Relaxed surfaces of Ba13Ta16O48 (Fm-3m)

Miller indices refer to the conventional cell with roughly a = 16.2 Å. A slab's termination, or an adsorbate's site, needn't be the most stable one. Unless it was free, the lattice is the bulk crystal's, which may come from another functional.

A (100) slab (26 Ba, 96 O and 32 Ta atoms), relaxed in r2SCAN with the first 77 atoms held:
154
Lattice="11.4754 0 0 0 11.4754 0 0 0 30.0788" pbc="T T F"
Ba 0 0 12.002
O 2.872 0 12.002
Ba 5.738 0 12.002
O 8.604 0 12.002
O 5.738 2.826 12.002
O 0 2.872 12.002
Ba 2.901 2.901 12.002
Ba 8.575 2.901 12.002
Ba 0 5.738 12.002
O 2.826 5.738 12.002
O 8.65 5.738 12.002
O 0 8.604 12.002
Ba 2.901 8.575 12.002
O 5.738 8.65 12.002
Ba 8.575 8.575 12.002
O 1.436 1.436 14.033
O 10.04 1.436 14.033
O 4.282 1.453 14.003
O 7.193 1.453 14.003
Ta 5.738 2.88 14.023
O 1.453 4.282 14.003
O 10.022 4.282 14.003
Ta 2.88 5.738 14.023
Ta 8.595 5.738 14.023
O 1.453 7.193 14.003
O 10.022 7.193 14.003
Ta 5.738 8.595 14.023
O 1.436 10.04 14.033
O 4.282 10.022 14.003
O 7.193 10.022 14.003
O 10.04 10.04 14.033
Ta 2.916 0 14.064
Ta 8.559 0 14.064
Ta 0 2.916 14.064
O 4.282 4.282 14.061
O 7.194 4.282 14.061
O 4.282 7.194 14.061
O 7.194 7.194 14.061
Ta 0 8.559 14.064
Ba 5.738 5.738 16.014
Ba 0 0 16.105
O 2.829 0 16.058
O 8.646 0 16.058
O 0 2.829 16.058
Ba 2.869 2.869 16.06
O 5.738 2.909 16.061
Ba 8.607 2.869 16.06
O 2.909 5.738 16.061
O 8.567 5.738 16.061
O 0 8.646 16.058
Ba 2.869 8.607 16.06
O 5.738 8.567 16.061
Ba 8.607 8.607 16.06
Ta 2.857 0 18.096
Ta 8.618 0 18.096
O 1.456 1.456 18.058
O 4.284 1.455 18.116
O 7.191 1.455 18.116
O 10.02 1.456 18.058
Ta 5.738 2.822 18.055
Ta 0 2.857 18.096
O 1.455 4.284 18.116
O 4.302 4.302 18.086
O 7.174 4.302 18.086
O 10.02 4.284 18.116
Ta 2.822 5.738 18.055
Ta 8.654 5.738 18.055
O 1.455 7.191 18.116
O 4.302 7.174 18.086
O 7.174 7.174 18.086
O 10.02 7.191 18.116
Ta 0 8.618 18.096
Ta 5.738 8.654 18.055
O 1.456 10.02 18.058
O 4.284 10.02 18.116
O 7.191 10.02 18.116
O 10.02 10.02 18.058
Ba 0 0 7.942
Ba 2.891 2.891 7.915
Ba 8.585 2.891 7.915
Ba 2.891 8.585 7.915
Ba 8.585 8.585 7.915
O 2.685 0 8.016
O 8.791 0 8.016
O 0 2.685 8.016
O 5.738 3.039 8.026
O 3.039 5.738 8.026
Ba 5.738 5.738 8.03
O 8.437 5.738 8.026
O 5.738 8.437 8.026
O 0 8.791 8.016
Ta 2.907 0 9.888
Ta 8.569 0 9.888
Ta 0 2.907 9.888
Ta 5.738 2.884 9.923
Ta 2.884 5.738 9.923
Ta 8.592 5.738 9.923
Ta 0 8.569 9.888
Ta 5.738 8.592 9.923
O 1.442 1.442 10.015
O 10.033 1.442 10.015
O 4.271 1.462 9.969
O 7.205 1.462 9.969
O 1.462 4.271 9.969
O 4.274 4.274 9.978
O 7.201 4.274 9.978
O 10.014 4.271 9.969
O 1.462 7.205 9.969
O 4.274 7.201 9.978
O 7.201 7.201 9.978
O 10.014 7.205 9.969
O 1.442 10.033 10.015
O 4.271 10.014 9.969
O 7.205 10.014 9.969
O 10.033 10.033 10.015
Ba 5.738 0 20.131
O 5.738 2.863 20.139
Ba 0 5.738 20.131
O 2.863 5.738 20.139
Ba 5.738 5.738 20.146
O 8.613 5.738 20.139
O 5.738 8.613 20.139
O 2.883 0 20.15
O 8.592 0 20.15
Ba 2.837 2.837 20.162
Ba 8.639 2.837 20.162
O 0 2.883 20.15
O 0 8.592 20.15
Ba 2.837 8.639 20.162
Ba 8.639 8.639 20.162
Ta 2.81 0 22.05
Ta 8.666 0 22.05
Ta 0 2.81 22.05
Ta 5.738 2.852 22.062
Ta 2.852 5.738 22.062
Ta 8.624 5.738 22.062
Ta 5.738 8.624 22.062
Ta 0 8.666 22.05
O 4.3 1.431 22.153
O 7.175 1.431 22.153
O 1.453 1.453 22.22
O 10.022 1.453 22.22
O 1.431 4.3 22.153
O 4.302 4.302 22.152
O 7.173 4.302 22.152
O 10.044 4.3 22.153
O 1.431 7.175 22.153
O 4.302 7.173 22.152
O 7.173 7.173 22.152
O 10.044 7.175 22.153
O 1.453 10.022 22.22
O 4.3 10.044 22.153
O 7.175 10.044 22.153
O 10.022 10.022 22.22

A (100) slab (26 Ba, 96 O and 32 Ta atoms), relaxed in r2SCAN with the first 77 atoms held:
154
Lattice="11.4754 0 0 0 11.4754 0 0 0 30.0283" pbc="T T F"
Ba 5.738 5.738 11.912
Ba 0 0 12.002
O 2.829 0 11.956
O 8.646 0 11.956
O 0 2.829 11.956
Ba 2.869 2.869 11.957
O 5.738 2.909 11.958
Ba 8.607 2.869 11.957
O 2.909 5.738 11.958
O 8.567 5.738 11.958
O 0 8.646 11.956
Ba 2.869 8.607 11.957
O 5.738 8.567 11.958
Ba 8.607 8.607 11.957
Ta 2.857 0 13.994
Ta 8.618 0 13.994
O 1.456 1.456 13.955
O 4.284 1.455 14.014
O 7.191 1.455 14.014
O 10.02 1.456 13.955
Ta 5.738 2.822 13.952
Ta 0 2.857 13.994
O 1.455 4.284 14.014
O 4.302 4.302 13.984
O 7.174 4.302 13.984
O 10.02 4.284 14.014
Ta 2.822 5.738 13.952
Ta 8.654 5.738 13.952
O 1.455 7.191 14.014
O 4.302 7.174 13.984
O 7.174 7.174 13.984
O 10.02 7.191 14.014
Ta 0 8.618 13.994
Ta 5.738 8.654 13.952
O 1.456 10.02 13.955
O 4.284 10.02 14.014
O 7.191 10.02 14.014
O 10.02 10.02 13.955
O 2.912 0 16.014
Ba 5.738 0 16.014
O 8.564 0 16.014
Ba 2.837 2.837 16.014
Ba 8.639 2.837 16.014
O 0 2.912 16.014
O 5.738 2.866 16.014
Ba 0 5.738 16.014
O 2.866 5.738 16.014
Ba 5.738 5.738 16.014
O 8.609 5.738 16.014
O 0 8.564 16.014
Ba 2.837 8.639 16.014
O 5.738 8.609 16.014
Ba 8.639 8.639 16.014
Ta 2.857 0 18.035
Ta 8.618 0 18.035
O 4.284 1.455 18.015
O 7.191 1.455 18.015
Ta 0 2.857 18.035
O 1.455 4.284 18.015
O 4.302 4.302 18.045
O 7.174 4.302 18.045
O 10.02 4.284 18.015
O 1.455 7.191 18.015
O 4.302 7.174 18.045
O 7.174 7.174 18.045
O 10.02 7.191 18.015
Ta 0 8.618 18.035
O 4.284 10.02 18.015
O 7.191 10.02 18.015
O 1.456 1.456 18.073
O 10.02 1.456 18.073
Ta 5.738 2.822 18.076
Ta 2.822 5.738 18.076
Ta 8.654 5.738 18.076
Ta 5.738 8.654 18.076
O 1.456 10.02 18.073
O 10.02 10.02 18.073
Ba 0 0 7.913
Ba 2.944 2.944 7.86
Ba 8.531 2.944 7.86
Ba 2.944 8.531 7.86
Ba 8.531 8.531 7.86
O 2.849 0 7.977
Ba 5.738 0 7.967
O 8.627 0 7.977
O 5.738 2.703 7.976
O 0 2.849 7.977
Ba 0 5.738 7.967
O 2.703 5.738 7.976
O 8.772 5.738 7.976
O 0 8.627 7.977
O 5.738 8.772 7.976
Ta 2.908 0 9.923
Ta 8.568 0 9.923
O 1.437 1.437 9.931
O 10.038 1.437 9.931
O 4.275 1.453 9.904
O 7.201 1.453 9.904
Ta 0 2.908 9.923
Ta 5.738 2.87 9.878
O 1.453 4.275 9.904
O 4.27 4.27 9.931
O 7.205 4.27 9.931
O 10.022 4.275 9.904
Ta 2.87 5.738 9.878
Ta 8.605 5.738 9.878
O 1.453 7.201 9.904
O 4.27 7.205 9.931
O 7.205 7.205 9.931
O 10.022 7.201 9.904
Ta 0 8.568 9.923
Ta 5.738 8.605 9.878
O 1.437 10.038 9.931
O 4.275 10.022 9.904
O 7.201 10.022 9.904
O 10.038 10.038 9.931
Ba 0 0 20.104
O 2.857 0 20.103
O 8.619 0 20.103
O 0 2.857 20.103
Ba 2.869 2.869 20.126
O 5.738 2.87 20.111
Ba 8.606 2.869 20.126
O 2.87 5.738 20.111
O 8.605 5.738 20.111
O 0 8.619 20.103
Ba 2.869 8.606 20.126
O 5.738 8.605 20.111
Ba 8.606 8.606 20.126
Ba 5.738 5.738 20.164
Ta 2.916 0 21.992
Ta 8.56 0 21.992
Ta 5.738 2.818 22.01
Ta 0 2.916 21.992
Ta 2.818 5.738 22.01
Ta 8.658 5.738 22.01
Ta 0 8.56 21.992
Ta 5.738 8.658 22.01
O 1.435 1.435 22.093
O 10.041 1.435 22.093
O 4.301 4.301 22.1
O 7.174 4.301 22.1
O 4.301 7.174 22.1
O 7.174 7.174 22.1
O 1.435 10.041 22.093
O 10.041 10.041 22.093
O 4.28 1.452 22.174
O 7.195 1.452 22.174
O 1.452 4.28 22.174
O 10.024 4.28 22.174
O 1.452 7.195 22.174
O 10.024 7.195 22.174
O 4.28 10.024 22.174
O 7.195 10.024 22.174

A (110) slab (26 Ba, 96 O and 32 Ta atoms), relaxed in r2SCAN with the first 61 atoms held:
154
Lattice="11.4754 0 0 0 16.2287 0 0 0 27.2931" pbc="T T F"
O 0 0 12.225
O 5.738 0 12.179
Ta 5.738 2.02 12.234
O 0 4.056 12.182
Ba 2.869 4.057 12.222
Ba 8.607 4.057 12.222
Ta 0 6.094 12.211
Ta 5.738 6.052 12.175
Ba 2.837 8.114 12.19
O 5.738 8.114 12.22
Ba 8.639 8.114 12.19
Ta 0 10.135 12.211
Ta 5.738 10.176 12.175
O 0 12.173 12.182
Ba 2.869 12.172 12.222
Ba 8.607 12.172 12.222
Ta 5.738 14.208 12.234
Ba 2.901 0 12.254
Ba 8.575 0 12.254
Ta 0 2.062 12.27
O 5.738 4.058 12.262
O 0 8.114 12.265
O 5.738 12.17 12.262
Ta 0 14.167 12.27
O 1.453 2 13.636
O 10.022 2 13.636
O 4.282 2.059 13.635
O 7.194 2.059 13.635
O 1.455 6.114 13.638
O 10.02 6.114 13.638
O 1.455 10.115 13.638
O 10.02 10.115 13.638
O 1.453 14.228 13.636
O 4.282 14.17 13.635
O 7.194 14.17 13.635
O 10.022 14.228 13.636
O 4.302 6.084 13.655
O 7.174 6.084 13.655
O 4.302 10.145 13.655
O 7.174 10.145 13.655
Ba 0 0 15.091
O 2.826 0 15.091
O 8.65 0 15.091
Ta 2.88 2.02 15.091
Ta 8.595 2.02 15.091
Ba 5.738 4.012 15.091
O 2.909 4.058 15.091
O 8.567 4.058 15.091
Ta 2.822 6.052 15.091
Ta 8.654 6.052 15.091
Ba 0 8.114 15.091
O 2.866 8.114 15.091
Ba 5.738 8.114 15.091
O 8.609 8.114 15.091
Ta 2.822 10.176 15.091
Ta 8.654 10.176 15.091
O 2.909 12.17 15.091
Ba 5.738 12.217 15.091
O 8.567 12.17 15.091
Ta 2.88 14.208 15.091
Ta 8.595 14.208 15.091
Ba 5.738 0 7.131
O 4.06 1.85 7.83
O 7.415 1.85 7.83
O 4.06 14.379 7.83
O 7.415 14.379 7.83
Ba 5.738 8.114 8.915
Ta 3.1 1.999 9.323
Ta 8.375 1.999 9.323
Ba 0 3.957 9.338
Ba 0 12.272 9.338
Ta 3.1 14.23 9.323
Ta 8.375 14.23 9.323
O 2.787 4.083 9.357
O 8.688 4.083 9.357
O 2.787 12.146 9.357
O 8.688 12.146 9.357
Ba 0 0 9.452
O 2.748 0 9.474
O 8.727 0 9.474
O 3.016 8.114 9.468
O 8.459 8.114 9.468
Ta 2.894 6.055 9.55
Ta 8.581 6.055 9.55
Ta 2.894 10.174 9.55
Ta 8.581 10.174 9.55
O 1.34 6.129 10.662
O 4.41 6.068 10.669
O 7.065 6.068 10.669
O 10.135 6.129 10.662
O 1.34 10.1 10.662
O 10.135 10.1 10.662
O 4.41 10.161 10.669
O 7.065 10.161 10.669
O 1.401 2.048 10.809
O 10.074 2.048 10.809
O 1.401 14.181 10.809
O 10.074 14.181 10.809
O 4.253 2.082 10.879
O 7.222 2.082 10.879
O 4.253 14.146 10.879
O 7.222 14.146 10.879
O 1.448 1.972 16.346
O 10.027 1.972 16.346
O 1.448 14.257 16.346
O 10.027 14.257 16.346
O 4.332 6.02 16.36
O 7.143 6.02 16.36
O 1.489 6.13 16.417
O 9.986 6.13 16.417
O 1.489 10.099 16.417
O 9.986 10.099 16.417
O 4.332 10.209 16.36
O 7.143 10.209 16.36
O 4.048 2.019 16.72
O 7.427 2.019 16.72
O 4.048 14.209 16.72
O 7.427 14.209 16.72
Ta 5.738 1.982 17.562
Ta 5.738 14.246 17.562
O 5.738 0 17.746
O 0 0 17.764
O 5.738 3.911 17.827
O 0 4.071 17.775
O 0 8.114 17.782
O 5.738 8.114 17.806
O 0 12.157 17.775
O 5.738 12.318 17.827
Ta 0 2.114 17.969
Ta 0 14.115 17.969
Ta 0 6.085 18.051
Ta 5.738 6.107 18.051
Ta 0 10.144 18.051
Ta 5.738 10.122 18.051
Ba 2.694 0 18.345
Ba 8.782 0 18.345
Ba 2.803 4.144 18.354
Ba 8.673 4.144 18.354
Ba 2.803 12.084 18.354
Ba 8.673 12.084 18.354
Ba 2.84 8.114 18.612
Ba 8.636 8.114 18.612
O 1.467 2.049 19.096
O 10.008 2.049 19.096
O 1.467 14.179 19.096
O 10.008 14.179 19.096
O 4.332 6.028 19.188
O 7.143 6.028 19.188
O 1.406 6.07 19.207
O 10.07 6.07 19.207
O 1.406 10.159 19.207
O 4.332 10.2 19.188
O 7.143 10.2 19.188
O 10.07 10.159 19.207
